Relaxed surfaces of MnCuZn6 (P4/mmm)

Miller indices refer to the conventional cell with roughly a = 3.9 Å, c = 7.4 Å. A slab's termination, or an adsorbate's site, needn't be the most stable one. Unless it was free, the lattice is the bulk crystal's, which may come from another functional.

A (112) slab with Zn16 beyond the crystal's formula (3 Cu, 3 Mn and 34 Zn atoms, net moment 10.8 μB), relaxed in r2SCAN:
40
Lattice="5.5438 0 0 0 8.9562 0 0 0 27.3423" pbc="T T F"
Zn 2.773 3.639 9.135
Zn 1.426 5.894 9.143
Zn 4.121 5.894 9.142
Zn 0.001 8.131 9.121
Zn 2.774 8.105 9.065
Zn 1.403 1.406 9.201
Zn 4.143 1.407 9.201
Zn 0.001 3.669 9.252
Zn 0 6.513 11.367
Zn 1.405 8.723 11.425
Zn 4.14 8.724 11.426
Mn 0 2.043 11.523
Zn 2.772 2.073 11.514
Zn 1.394 4.34 11.486
Zn 4.15 4.34 11.486
Cu 2.773 6.542 11.507
Zn 1.367 7.046 13.609
Zn 4.176 7.045 13.61
Zn 0 0.377 13.671
Mn 2.772 0.377 13.671
Zn 1.367 2.665 13.732
Zn 4.176 2.665 13.733
Cu 0 4.855 13.671
Zn 2.772 4.855 13.671
Cu 2.771 3.169 15.835
Zn 2.772 7.637 15.828
Mn 0 7.668 15.819
Zn 1.404 0.987 15.917
Zn 4.139 0.988 15.918
Zn 1.394 5.371 15.857
Zn 4.149 5.37 15.856
Zn 0 3.198 15.975
Zn 5.543 6.041 18.09
Zn 1.401 8.304 18.142
Zn 4.14 8.305 18.141
Zn 5.543 1.579 18.221
Zn 1.423 3.816 18.2
Zn 4.118 3.816 18.199
Zn 2.771 6.072 18.207
Zn 2.77 1.605 18.277

A (112) slab with Cu2Zn14 beyond the crystal's formula (5 Cu, 3 Mn and 32 Zn atoms, net moment 11 μB), relaxed in r2SCAN:
40
Lattice="5.5438 0 0 0 8.9562 0 0 0 23.0452" pbc="T T F"
Zn 0 0.915 6.92
Zn 1.384 3.131 7.036
Zn 4.16 3.131 7.036
Zn 0 5.416 7.009
Zn 1.379 7.7 6.998
Zn 4.164 7.7 6.998
Zn 2.772 5.43 7.078
Cu 2.772 0.944 7.247
Zn 2.772 8.229 9.235
Zn 1.353 1.484 9.287
Zn 4.191 1.484 9.287
Mn 2.772 3.756 9.34
Zn 1.382 6.054 9.335
Zn 4.162 6.054 9.335
Zn 0 3.798 9.362
Cu 0 8.242 9.388
Mn 0 2.093 11.523
Zn 2.772 2.093 11.523
Zn 0 6.571 11.523
Cu 2.772 6.571 11.523
Zn 1.41 8.762 11.477
Zn 4.134 8.762 11.477
Zn 1.41 4.381 11.569
Zn 4.134 4.381 11.569
Zn 0 0.388 13.683
Mn 2.772 0.43 13.705
Cu 0 4.9 13.657
Zn 1.382 7.088 13.71
Zn 4.162 7.088 13.71
Zn 1.353 2.702 13.759
Zn 4.191 2.702 13.759
Zn 2.772 4.913 13.81
Cu 2.772 3.242 15.798
Zn 1.384 1.055 16.01
Zn 4.16 1.055 16.01
Zn 1.379 5.443 16.047
Zn 4.164 5.443 16.047
Zn 0 7.727 16.037
Zn 2.772 7.713 15.967
Zn 0 3.272 16.125

A (112) slab with Zn14 beyond the crystal's formula (3 Cu, 3 Mn and 32 Zn atoms, net moment 10.8 μB), relaxed in r2SCAN:
38
Lattice="5.5438 0 0 0 8.9562 0 0 0 27.3423" pbc="T T F"
Zn 2.772 8.158 9.004
Zn 1.408 1.432 9.232
Zn 4.135 1.432 9.232
Zn 1.437 5.945 9.25
Zn 4.107 5.945 9.25
Zn 0 8.162 9.175
Zn 0 3.712 9.309
Zn 2.772 2.042 11.427
Zn 1.429 4.295 11.443
Zn 4.115 4.295 11.443
Zn 1.403 8.671 11.445
Zn 4.14 8.671 11.445
Mn 0 2.023 11.451
Zn 0 6.457 11.475
Cu 2.772 6.491 11.555
Zn 0 0.377 13.671
Mn 2.772 0.377 13.671
Zn 1.374 2.66 13.669
Zn 4.17 2.66 13.669
Cu 0 4.855 13.671
Zn 2.772 4.855 13.671
Zn 1.374 7.051 13.674
Zn 4.17 7.051 13.674
Cu 2.772 3.219 15.787
Zn 1.403 1.039 15.897
Zn 4.14 1.039 15.897
Zn 0 3.254 15.867
Zn 1.429 5.416 15.899
Zn 4.115 5.416 15.899
Mn 0 7.687 15.891
Zn 2.772 7.669 15.915
Zn 0 5.999 18.033
Zn 1.437 3.766 18.093
Zn 4.107 3.766 18.093
Zn 1.408 8.278 18.11
Zn 4.135 8.278 18.11
Zn 0 1.549 18.168
Zn 2.772 1.553 18.338

A (001) slab (2 Cu, 2 Mn and 12 Zn atoms, net moment 6.9 μB), relaxed in r2SCAN with the first 8 atoms held:
16
Lattice="3.9201 0 0 0 3.9201 0 0 0 26.6358" pbc="T T F"
Mn 0 0 10.657
Zn 1.96 1.96 10.657
Zn 1.96 0 12.462
Zn 0 1.96 12.462
Cu 0 0 14.174
Zn 1.96 1.96 14.174
Zn 1.96 0 15.887
Zn 0 1.96 15.887
Zn 1.96 1.96 7.075
Cu 0 0 7.325
Zn 1.96 0 8.848
Zn 0 1.96 8.848
Mn 0 0 17.719
Zn 1.96 1.96 17.667
Zn 1.96 0 19.462
Zn 0 1.96 19.462

A (112) slab (5 Cu, 5 Mn and 30 Zn atoms, net moment 19.3 μB), relaxed in r2SCAN:
40
Lattice="5.5438 0 0 0 8.9562 0 0 0 23.0452" pbc="T T F"
Zn 0 0.918 6.902
Zn 1.376 3.116 7.025
Zn 4.168 3.116 7.025
Zn 1.401 7.737 6.99
Zn 4.142 7.737 6.99
Mn 0 5.442 7.095
Zn 2.772 5.476 7.058
Cu 2.772 0.967 7.271
Zn 1.341 1.466 9.288
Zn 4.203 1.466 9.288
Zn 0 3.787 9.35
Mn 2.772 3.753 9.288
Zn 1.393 6.057 9.335
Zn 4.151 6.057 9.335
Zn 2.772 8.236 9.263
Cu 0 8.217 9.402
Mn 0 2.093 11.523
Zn 2.772 2.093 11.523
Zn 1.41 4.375 11.546
Zn 4.134 4.375 11.546
Zn 0 6.571 11.523
Cu 2.772 6.571 11.523
Zn 1.41 8.767 11.499
Zn 4.134 8.767 11.499
Cu 0 4.926 13.643
Zn 0 0.399 13.696
Zn 1.393 7.085 13.71
Zn 4.151 7.085 13.71
Mn 2.772 0.434 13.757
Zn 1.341 2.72 13.757
Zn 4.203 2.72 13.757
Zn 2.772 4.906 13.783
Cu 2.772 3.219 15.775
Zn 1.376 1.07 16.02
Zn 4.168 1.07 16.02
Mn 0 7.7 15.95
Zn 2.772 7.666 15.987
Zn 0 3.268 16.143
Zn 1.401 5.405 16.056
Zn 4.142 5.405 16.056

A (114) slab (7 Cu, 7 Mn and 42 Zn atoms, net moment 25.3 μB), relaxed in r2SCAN:
56
Lattice="5.5438 0 0 0 13.1307 0 0 0 24.7522" pbc="T T F"
Zn 1.355 1.934 7.264
Zn 4.189 1.934 7.264
Mn 0 4.036 7.893
Zn 2.772 4.055 7.874
Zn 2.772 10.444 8.039
Cu 0 10.649 8.307
Zn 1.417 12.628 8.332
Zn 4.127 12.628 8.332
Zn 1.401 6.131 8.519
Zn 4.143 6.131 8.519
Zn 0 8.15 9.003
Mn 2.772 1.462 9.431
Cu 2.772 8.037 9.439
Zn 0 1.492 9.493
Zn 1.399 3.63 10.165
Zn 4.144 3.63 10.165
Zn 1.398 9.997 10.183
Zn 4.146 9.997 10.183
Mn 0 12.223 10.742
Zn 2.772 5.725 10.783
Zn 2.772 12.21 10.797
Cu 0 5.631 10.905
Zn 1.348 7.721 11.606
Zn 4.196 7.721 11.606
Zn 1.409 1.209 11.703
Zn 4.135 1.209 11.703
Zn 0 3.312 12.376
Cu 2.772 3.312 12.376
Zn 0 9.877 12.376
Mn 2.772 9.877 12.376
Zn 1.409 5.414 13.05
Zn 4.135 5.414 13.05
Zn 1.348 12.033 13.146
Zn 4.196 12.033 13.146
Cu 0 0.992 13.848
Zn 2.772 0.899 13.97
Mn 0 7.531 14.011
Zn 2.772 7.544 13.955
Zn 1.399 2.994 14.587
Zn 4.144 2.994 14.587
Zn 1.398 9.757 14.57
Zn 4.146 9.757 14.57
Zn 0 5.132 15.26
Mn 2.772 5.161 15.321
Cu 2.772 11.717 15.313
Zn 0 11.604 15.749
Zn 1.401 0.493 16.233
Zn 4.143 0.493 16.233
Zn 1.417 7.126 16.421
Zn 4.127 7.126 16.421
Cu 0 9.105 16.446
Zn 2.772 9.311 16.714
Mn 0 2.588 16.86
Zn 2.772 2.569 16.879
Zn 1.355 4.689 17.488
Zn 4.189 4.689 17.488

A (213) slab (8 Cu, 8 Mn and 48 Zn atoms, net moment 30.4 μB), relaxed in r2SCAN with the first 24 atoms held:
64
Lattice="8.7655 0 0 -1.7531 8.7829 0 0 0 25.1889" pbc="T T F"
Zn 1.753 3.279 10.705
Zn 0.877 7.744 10.65
Cu 3.506 1.382 11.029
Zn 2.63 5.774 11.029
Zn 4.383 3.804 11.407
Zn 3.506 8.269 11.352
Zn 6.136 1.907 11.731
Mn 5.259 6.299 11.731
Zn 7.889 0.011 12.054
Zn 7.012 4.328 12.109
Cu 0 2.432 12.433
Zn -0.877 6.824 12.433
Zn 1.753 0.536 12.756
Zn 0.877 4.853 12.811
Zn 2.63 2.957 13.135
Mn 1.753 7.348 13.135
Zn 4.383 1.061 13.458
Zn 3.506 5.378 13.513
Cu 5.259 3.482 13.837
Zn 4.383 7.873 13.837
Zn 7.012 1.585 14.16
Zn 6.136 5.903 14.215
Zn 7.889 4.007 14.539
Mn 7.012 8.398 14.539
Zn 5.676 5.532 7.345
Zn 6.615 7.861 7.271
Zn 6.576 0.806 7.446
Mn 7.21 3.401 7.526
Zn 0.321 1.459 7.564
Zn -0.566 5.884 7.655
Zn 1.05 3.855 8.14
Cu 0.099 8.258 8.323
Zn 2.705 1.911 8.432
Zn 1.841 6.357 8.47
Zn 2.574 8.775 8.698
Mn 3.615 4.388 8.861
Zn 4.366 6.966 8.949
Zn 5.26 2.3 9.122
Zn 6.161 4.7 9.716
Cu 7.008 0.376 9.828
Zn 6.975 7.242 9.88
Zn 7.944 2.752 9.979
Zn 0.891 0.88 10.231
Mn -0.005 5.271 10.279
Zn 0.852 2.116 14.876
Zn 0.036 6.428 14.949
Zn 2.634 0.166 15.228
Cu 1.731 4.504 15.17
Zn 3.51 2.68 15.504
Zn 2.623 6.878 15.507
Mn 5.271 0.571 16.032
Zn 4.557 4.934 16.377
Zn 6.209 3.032 16.476
Cu 7.094 5.483 16.545
Zn 5.288 7.37 16.492
Zn 7.872 1.086 16.732
Zn -0.091 3.567 17.127
Zn -0.938 7.863 17.117
Mn 1.667 1.59 17.385
Zn 0.693 5.944 17.628
Zn 2.454 4.079 17.72
Cu 3.171 6.472 17.743
Zn 1.599 8.371 17.757
Zn 4.163 2.092 17.893

A (113) slab (6 Cu, 6 Mn and 36 Zn atoms, net moment 22.5 μB), relaxed in r2SCAN with the first 20 atoms held:
48
Lattice="5.5438 0 0 2.7719 10.8918 0 0 0 24.6086" pbc="T T F"
Zn 4.158 6.766 10.308
Zn 6.93 6.766 10.308
Cu 2.772 8.931 10.72
Zn 5.544 8.931 10.72
Zn 1.386 0.203 11.133
Zn 4.158 0.203 11.133
Mn 2.772 2.427 11.615
Zn 5.544 2.427 11.615
Zn 1.386 4.65 12.098
Zn 4.158 4.65 12.098
Zn 2.772 6.814 12.51
Cu 5.544 6.814 12.51
Zn 4.158 8.978 12.923
Zn 6.93 8.978 12.923
Zn 2.772 0.31 13.406
Mn 5.544 0.31 13.406
Zn 1.386 2.534 13.888
Zn 4.158 2.534 13.888
Cu 2.772 4.698 14.301
Zn 5.544 4.698 14.301
Zn 2.774 2.483 7.21
Zn 1.412 4.661 7.339
Zn 4.132 4.662 7.339
Cu 5.542 2.653 7.474
Mn 2.771 6.79 8.028
Zn 5.544 6.816 7.969
Zn 4.18 8.986 8.37
Zn 6.907 8.986 8.371
Zn 5.544 0.192 8.575
Cu 2.772 0.143 8.96
Zn 1.41 2.234 9.391
Zn 4.134 2.233 9.393
Mn 5.544 4.519 9.73
Zn 2.772 4.539 9.788
Zn 4.155 6.842 14.762
Zn 6.934 6.842 14.761
Zn 2.773 9.101 15.15
Mn 5.544 9.105 15.166
Zn 1.392 0.387 15.847
Zn 4.154 0.386 15.845
Cu 5.544 2.501 15.968
Zn 2.774 2.495 16.306
Zn 1.352 4.545 16.643
Zn 4.193 4.545 16.642
Mn 2.772 6.714 17.084
Zn 5.545 6.717 17.063
Zn 4.135 8.918 17.36
Zn 6.955 8.918 17.358

A (115) slab (9 Cu, 9 Mn and 54 Zn atoms, net moment 32.3 μB), relaxed in r2SCAN with the first 32 atoms held:
72
Lattice="5.5438 0 0 2.7719 15.5424 0 0 0 27.1798" pbc="T T F"
Zn 2.772 4.775 11.258
Cu 5.544 4.775 11.258
Zn 1.386 0.293 11.613
Zn 4.158 0.293 11.613
Zn 2.772 11.311 11.885
Mn 5.544 11.311 11.885
Zn 1.386 6.786 12.158
Zn 4.158 6.786 12.158
Cu 2.772 2.304 12.513
Zn 5.544 2.304 12.513
Zn 4.158 13.363 12.867
Zn 6.93 13.363 12.867
Mn 2.772 8.839 13.14
Zn 5.544 8.839 13.14
Zn 1.386 4.314 13.413
Zn 4.158 4.314 13.413
Cu 2.772 15.374 13.767
Zn 5.544 15.374 13.767
Zn 4.158 10.891 14.122
Zn 6.93 10.891 14.122
Zn 2.772 6.367 14.394
Mn 5.544 6.367 14.394
Zn 1.386 1.843 14.667
Zn 4.158 1.843 14.667
Zn 2.772 12.902 15.022
Cu 5.544 12.902 15.022
Zn 4.158 8.42 15.376
Zn 6.93 8.42 15.376
Mn 2.772 3.895 15.649
Zn 5.544 3.895 15.649
Zn 4.158 14.913 15.922
Zn 6.93 14.913 15.922
Zn 1.345 1.282 7.276
Zn 4.199 1.282 7.276
Zn 2.772 3.382 8.079
Mn 5.544 3.372 8.067
Zn 4.149 14.302 8.458
Zn 6.939 14.302 8.458
Zn 1.413 5.404 8.988
Zn 4.131 5.404 8.988
Mn 2.772 0.752 9.402
Zn 5.544 0.788 9.475
Zn 4.174 11.801 9.694
Zn 6.914 11.801 9.694
Zn 5.544 7.326 9.824
Cu 2.772 7.247 10.12
Zn 1.39 2.828 10.333
Zn 4.154 2.828 10.333
Mn 2.772 13.795 10.622
Zn 5.544 13.813 10.658
Zn 4.157 9.288 10.758
Zn 6.931 9.288 10.758
Cu 2.772 10.375 16.252
Zn 1.397 5.95 16.578
Zn 4.146 5.95 16.578
Zn 5.544 10.278 16.647
Zn 2.772 1.408 16.929
Mn 5.544 1.419 16.997
Zn 4.135 12.285 17.271
Zn 6.952 12.285 17.271
Cu 5.544 7.808 17.378
Zn 2.772 8.003 17.59
Zn 1.42 3.54 17.857
Zn 4.124 3.54 17.857
Mn 5.544 14.345 18.126
Zn 2.772 14.304 18.171
Cu 2.772 5.52 18.569
Zn 5.544 5.529 18.767
Zn 1.405 0.709 19.292
Zn 4.138 0.709 19.292
Cu 5.544 2.714 19.613
Zn 2.772 2.796 19.918

A (114) slab (7 Cu, 7 Mn and 42 Zn atoms, net moment 25.5 μB), relaxed in r2SCAN with the first 24 atoms held:
56
Lattice="5.5438 0 0 0 13.1307 0 0 0 25.4558" pbc="T T F"
Cu 0 5.652 10.891
Zn 2.772 5.652 10.891
Mn 0 12.218 10.891
Zn 2.772 12.218 10.891
Zn 1.386 7.74 11.595
Zn 4.158 7.74 11.595
Zn 1.386 1.224 11.673
Zn 4.158 1.224 11.673
Zn 0 3.312 12.376
Cu 2.772 3.312 12.376
Zn 0 9.877 12.376
Mn 2.772 9.877 12.376
Zn 1.386 5.399 13.08
Zn 4.158 5.399 13.08
Zn 1.386 12.014 13.157
Zn 4.158 12.014 13.157
Cu 0 0.971 13.861
Zn 2.772 0.971 13.861
Mn 0 7.537 13.861
Zn 2.772 7.537 13.861
Zn 1.386 3.059 14.565
Zn 4.158 3.059 14.565
Zn 1.386 9.674 14.642
Zn 4.158 9.674 14.642
Zn 1.342 1.831 7.263
Zn 4.201 1.831 7.263
Mn 0 3.995 7.858
Zn 2.772 3.997 7.866
Zn 1.418 6.106 8.558
Zn 4.126 6.106 8.558
Zn 1.37 12.587 8.692
Zn 4.174 12.587 8.692
Zn 0 8.086 9.209
Mn 2.772 1.524 9.428
Zn 0 1.55 9.514
Cu 2.772 8.032 9.533
Zn 1.387 10.121 9.957
Zn 4.157 10.121 9.957
Zn 1.387 3.652 10.158
Zn 4.157 3.652 10.158
Cu 2.772 11.708 15.324
Mn 2.772 5.147 15.431
Zn 0 5.151 15.36
Zn 0 11.653 15.728
Zn 1.377 7.297 16.061
Zn 4.167 7.297 16.061
Zn 1.409 0.58 16.177
Zn 4.135 0.58 16.177
Cu 0 9.244 16.666
Mn 0 2.723 16.84
Zn 2.772 2.685 16.874
Zn 2.772 9.39 16.859
Zn 1.363 4.773 17.785
Zn 4.181 4.773 17.785
Cu 2.772 6.808 17.963
Zn 0 6.927 18.215

A (213) slab (8 Cu, 8 Mn and 48 Zn atoms, net moment 30.3 μB), relaxed in r2SCAN with the first 22 atoms held:
64
Lattice="8.7655 0 0 -1.7531 8.7829 0 0 0 25.5675" pbc="T T F"
Cu 3.506 1.382 11.029
Zn 2.63 5.774 11.029
Zn 4.383 3.804 11.407
Zn 3.506 8.269 11.352
Zn 6.136 1.907 11.731
Mn 5.259 6.299 11.731
Zn 7.889 0.011 12.054
Zn 7.012 4.328 12.109
Cu 0 2.432 12.433
Zn -0.877 6.824 12.433
Zn 1.753 0.536 12.756
Zn 0.877 4.853 12.811
Zn 2.63 2.957 13.135
Mn 1.753 7.348 13.135
Zn 4.383 1.061 13.458
Zn 3.506 5.378 13.513
Cu 5.259 3.482 13.837
Zn 4.383 7.873 13.837
Zn 7.012 1.585 14.16
Zn 6.136 5.903 14.215
Zn 7.889 4.007 14.539
Mn 7.012 8.398 14.539
Zn 5.684 5.564 7.369
Zn 6.442 7.977 7.543
Mn 7.205 3.388 7.61
Zn 0.295 1.49 7.741
Zn -0.599 5.927 7.683
Zn 1.068 3.879 8.106
Zn 2.76 1.907 8.419
Cu 0.101 8.28 8.363
Zn 1.841 6.372 8.461
Zn 2.629 8.777 8.732
Mn 3.639 4.383 8.836
Zn 4.359 6.935 9.046
Zn 5.265 2.293 9.182
Cu 7.003 0.452 9.553
Zn 6.163 4.723 9.733
Zn 7.953 2.772 10.03
Zn 6.994 7.269 9.976
Zn 0.924 0.907 10.285
Mn -0.001 5.291 10.279
Zn 1.799 3.31 10.655
Zn 0.919 7.773 10.681
Zn 0.838 2.108 14.867
Zn 0.025 6.423 14.938
Zn 2.624 0.151 15.244
Cu 1.721 4.498 15.175
Zn 3.499 2.697 15.525
Zn 2.609 6.868 15.535
Mn 5.235 0.618 15.883
Zn 6.18 3.058 16.425
Zn 4.524 4.957 16.397
Cu 7.084 5.478 16.547
Zn 5.303 7.361 16.531
Zn 7.827 1.076 16.804
Zn -0.122 3.551 17.143
Zn -0.938 7.853 17.118
Mn 1.623 1.591 17.344
Zn 0.69 5.907 17.605
Zn 2.445 4.061 17.754
Cu 3.166 6.476 17.821
Zn 1.503 8.339 17.847
Zn 4.129 2.057 17.913
Zn 5.763 0.003 18.287

A (115) slab (9 Cu, 9 Mn and 54 Zn atoms, net moment 32.5 μB), relaxed in r2SCAN with the first 28 atoms held:
72
Lattice="5.5438 0 0 2.7719 15.5424 0 0 0 25.298" pbc="T T F"
Zn 4.158 12.651 10.631
Zn 6.93 12.651 10.631
Zn 2.772 8.127 10.904
Mn 5.544 8.127 10.904
Zn 1.386 3.603 11.176
Zn 4.158 3.603 11.176
Zn 2.772 14.662 11.531
Cu 5.544 14.662 11.531
Zn 4.158 10.18 11.885
Zn 6.93 10.18 11.885
Mn 2.772 5.655 12.158
Zn 5.544 5.655 12.158
Zn 1.386 1.131 12.431
Zn 4.158 1.131 12.431
Cu 2.772 12.191 12.785
Zn 5.544 12.191 12.785
Zn 1.386 7.708 13.14
Zn 4.158 7.708 13.14
Zn 2.772 3.184 13.413
Mn 5.544 3.184 13.413
Zn 4.158 14.202 13.685
Zn 6.93 14.202 13.685
Zn 2.772 9.719 14.04
Cu 5.544 9.719 14.04
Zn 1.386 5.236 14.394
Zn 4.158 5.236 14.394
Mn 2.772 0.712 14.667
Zn 5.544 0.712 14.667
Mn 5.544 0.056 7.216
Zn 2.772 0.264 7.225
Zn 4.221 11.189 7.543
Zn 6.867 11.189 7.543
Zn 1.355 2.249 7.933
Zn 4.189 2.249 7.933
Zn 2.772 6.559 7.862
Cu 5.544 6.734 8.139
Mn 5.544 13.327 8.234
Zn 2.772 13.169 8.41
Zn 4.127 8.687 8.469
Zn 6.961 8.687 8.469
Zn 5.544 4.215 8.706
Cu 2.772 4.087 9.023
Zn 4.154 15.215 9.431
Zn 6.933 15.215 9.431
Mn 2.772 10.599 9.648
Zn 5.544 10.591 9.727
Zn 1.401 6.006 9.981
Zn 4.143 6.006 9.981
Zn 2.772 1.688 10.149
Cu 5.544 1.64 10.308
Zn 4.16 11.668 14.974
Zn 6.928 11.668 14.974
Cu 2.772 7.292 15.162
Zn 5.544 7.282 15.314
Zn 1.398 2.82 15.594
Zn 4.145 2.82 15.594
Zn 5.544 13.738 15.835
Mn 2.772 13.724 15.884
Zn 4.12 9.113 16.358
Zn 6.968 9.113 16.358
Cu 5.544 4.643 16.54
Zn 1.347 0.062 17.08
Zn 4.197 0.062 17.08
Zn 2.772 4.424 17.181
Zn 1.459 6.519 17.221
Zn 4.084 6.519 17.221
Zn 2.772 11.092 17.24
Mn 5.544 11.094 17.239
Cu 2.772 1.972 17.423
Zn 5.544 2.184 17.682
Zn 4.191 13.14 18.015
Zn 6.896 13.14 18.015

A (113) slab (6 Cu, 6 Mn and 36 Zn atoms, net moment 23.3 μB), relaxed in r2SCAN with the first 20 atoms held:
48
Lattice="5.5438 0 0 2.7719 10.8918 0 0 0 24.5383" pbc="T T F"
Zn 2.772 4.543 10.238
Mn 5.544 4.543 10.238
Zn 4.158 6.766 10.72
Zn 6.93 6.766 10.72
Cu 2.772 8.931 11.133
Zn 5.544 8.931 11.133
Zn 1.386 0.203 11.545
Zn 4.158 0.203 11.545
Mn 2.772 2.427 12.028
Zn 5.544 2.427 12.028
Zn 1.386 4.65 12.51
Zn 4.158 4.65 12.51
Zn 2.772 6.814 12.923
Cu 5.544 6.814 12.923
Zn 4.158 8.978 13.335
Zn 6.93 8.978 13.335
Zn 2.772 0.31 13.818
Mn 5.544 0.31 13.818
Zn 1.386 2.534 14.301
Zn 4.158 2.534 14.301
Zn 2.774 2.649 7.079
Zn 1.443 0.549 7.334
Zn 4.101 0.547 7.334
Cu 5.543 2.533 7.625
Zn 1.378 4.584 7.869
Zn 4.167 4.585 7.868
Mn 2.772 6.735 8.435
Zn 5.543 6.754 8.369
Zn 4.185 8.91 8.709
Zn 6.902 8.91 8.71
Zn 5.544 0.052 9.34
Cu 2.772 0.059 9.448
Zn 1.424 2.288 9.701
Zn 4.12 2.289 9.702
Cu 2.772 4.708 14.681
Zn 5.543 4.689 14.831
Zn 4.155 6.852 15.097
Zn 6.933 6.85 15.097
Zn 2.773 9.105 15.672
Mn 5.546 9.027 15.769
Zn 1.386 0.405 16.194
Zn 4.16 0.405 16.193
Cu 5.544 2.533 16.392
Zn 2.772 2.46 16.747
Zn 1.41 4.546 17.108
Zn 4.134 4.546 17.107
Zn 5.544 6.657 17.314
Mn 2.772 6.855 17.335
